Relaxed crystal structures

Sc2Hf3GaSb3 (P63/mcm), relaxed in r2SCAN+rVV10:
{"group": "P6_3/mcm", "cell": {"a": 8.595, "c": 5.759}, "sites": [["Hf", "6g", 0.265, 0, 0.25], ["Sc", "4d", "1/3", "2/3", 0], ["Sb", "6g", 0.6082, 0, 0.25], ["Ga", "2b", 0, 0, 0]]}

ScHf4GaSb2 (I4/mcm), relaxed in r2SCAN+rVV10:
{"group": "I4/mcm", "cell": {"a": 10.913, "c": 5.476}, "sites": [["Hf", "16k", 0.0771, 0.2124, 0], ["Sc", "4b", 0, 0.5, 0.25], ["Sb", "8h", 0.1622, 0.6622, 0], ["Ga", "4a", 0, 0, 0.25]]}

MgHf9Ga2Sb4 (I-42m), relaxed in r2SCAN+rVV10:
{"group": "I-42m", "cell": {"a": 10.84, "c": 5.52}, "sites": [["Mg", "2a", 0, 0, 0], ["Hf", "2b", 0, 0, 0.5], ["Hf", "16j", 0.0763, 0.7141, 0.746], ["Sb", "8i", 0.1626, 0.1626, 0.7501], ["Ga", "4c", 0, 0.5, 0]]}

Hf10CuGa2Sb5 (Cm), relaxed in r2SCAN+rVV10:
{"group": "Cm", "cell": {"a": 8.453, "b": 14.686, "c": 5.714, "beta": 89.91}, "sites": [["Hf", "2a", 0.268, 0, 0.253], ["Hf", "4b", 0.8736, 0.1311, 0.2499], ["Hf", "2a", 0.7316, 0, 0.7447], ["Hf", "4b", 0.1501, 0.13, 0.7443], ["Hf", "4b", 0.0054, 0.3354, -0.0053], ["Hf", "4b", 0.0055, 0.3353, 0.5], ["Sb", "2a", 0.6131, 0, 0.2477], ["Sb", "4b", 0.2001, 0.1945, 0.2471], ["Sb", "4b", 0.8163, 0.1923, 0.747], ["Ga", "2a", 0.3948, 0, 0.7476], ["Ga", "2a", 0.0051, 0, -0.011], ["Cu", "2a", 0.0048, 0, 0.5087]]}

Ti10CuGa2Sb5 (Cm), relaxed in r2SCAN+rVV10:
{"group": "Cm", "cell": {"a": 8.073, "b": 14.065, "c": 5.454, "beta": 89.89}, "sites": [["Ti", "2a", 0.27, 0, 0.253], ["Ti", "4b", 0.8701, 0.1325, 0.2482], ["Ti", "2a", 0.7277, 0, 0.7472], ["Ti", "4b", 0.1503, 0.1312, 0.7462], ["Ti", "4b", 0.0045, 0.3351, -0.0057], ["Ti", "4b", 0.0042, 0.3352, 0.5017], ["Sb", "2a", 0.6126, 0, 0.249], ["Sb", "4b", 0.1977, 0.1928, 0.248], ["Sb", "4b", 0.8162, 0.1911, 0.7467], ["Ga", "2a", 0.3914, 0, 0.7484], ["Ga", "2a", 0.0054, 0, -0.0084], ["Cu", "2a", 0.0046, 0, 0.5065]]}

Ti5BeSb3 (P63/mcm), no spin, relaxed in r2SCAN+rVV10:
{"group": "P6_3/mcm", "cell": {"a": 8.066, "c": 5.417}, "sites": [["Ti", "6g", 0.2531, 0, 0.25], ["Ti", "4d", "1/3", "2/3", 0], ["Sb", "6g", 0.6119, 0, 0.25], ["Be", "2b", 0, 0, 0]]}

Hf3Ti2BeSb3 (P63/mcm), no spin, relaxed in r2SCAN+rVV10:
{"group": "P6_3/mcm", "cell": {"a": 8.31, "c": 5.546}, "sites": [["Hf", "6g", 0.2515, 0, 0.25], ["Ti", "4d", "1/3", "2/3", 0], ["Sb", "6g", 0.6044, 0, 0.25], ["Be", "2b", 0, 0, 0]]}

Hf12Ti8Be2Ga5Sb9 (P-62m), relaxed in PBEsol:
{"group": "P-62m", "cell": {"a": 8.253, "c": 11.081}, "sites": [["Hf", "3f", 0.2792, 0, 0], ["Hf", "6i", 0.7426, 0, 0.255], ["Hf", "3g", 0.2535, 0, 0.5], ["Ti", "4h", "1/3", "2/3", 0.1203], ["Ti", "4h", "1/3", "2/3", 0.3754], ["Ga", "3f", 0.6161, 0, 0], ["Sb", "6i", 0.3979, 0, 0.2462], ["Sb", "3g", 0.6032, 0, 0.5], ["Ga", "2e", 0, 0, 0.1179], ["Be", "2e", 0, 0, 0.3792]]}

HfGaSb (Fdd2), relaxed in r2SCAN+rVV10:
{"group": "Fdd2", "cell": {"a": 9.51, "b": 5.432, "c": 9.204}, "sites": [["Hf", "8a", 0, 0, 0], ["Ga", "8a", 0, 0, 0.3261], ["Sb", "8a", 0, 0, 0.6606]]}

Ti2Ta2Ga5Sb3 (P2), relaxed in r2SCAN+rVV10:
{"group": "P2", "cell": {"a": 5.248, "b": 8.885, "c": 5.286, "beta": 120.7}, "sites": [["Ta", "1a", 0, 0, 0], ["Ga", "1a", 0, 0.3274, 0], ["Ga", "1a", 0, 0.6599, 0], ["Ti", "1c", 0.5, 0.242, 0], ["Ga", "1c", 0.5, 0.5723, 0], ["Sb", "1c", 0.5, 0.8964, 0], ["Ti", "1d", 0.5, 0.4921, 0.5], ["Ga", "1d", 0.5, 0.8013, 0.5], ["Sb", "1d", 0.5, 0.1582, 0.5], ["Ta", "1b", 0, 0.7405, 0.5], ["Ga", "1b", 0, 0.0646, 0.5], ["Sb", "1b", 0, 0.4144, 0.5]]}

HfGaSb (P4/nmm), relaxed in r2SCAN+rVV10:
{"group": "P4/nmm", "origin": 2, "cell": {"a": 3.857, "c": 8.464}, "sites": [["Ga", "2a", 0.75, 0.25, 0], ["Hf", "2c", 0.25, 0.25, 0.2624], ["Sb", "2c", 0.25, 0.25, 0.629]]}

Hf2GaSb (P21), relaxed in r2SCAN+rVV10:
{"group": "P2_1", "cell": {"a": 5.452, "b": 5.48, "c": 5.497, "beta": 91.87}, "sites": [["Hf", "2a", 0.1498, 0.14, 0.9084], ["Hf", "2a", 0.3526, 0.845, 0.379], ["Sb", "2a", 0.8456, 0.8381, 0.5879], ["Ga", "2a", 0.6594, 0.1607, 0.0994]]}

HfSn (P213), no spin, relaxed in r2SCAN+rVV10:
{"group": "P2_13", "cell": {"a": 5.618}, "sites": [["Hf", "4a", 0.1436, 0.1436, 0.1436], ["Sn", "4a", 0.8433, 0.8433, 0.8433]]}
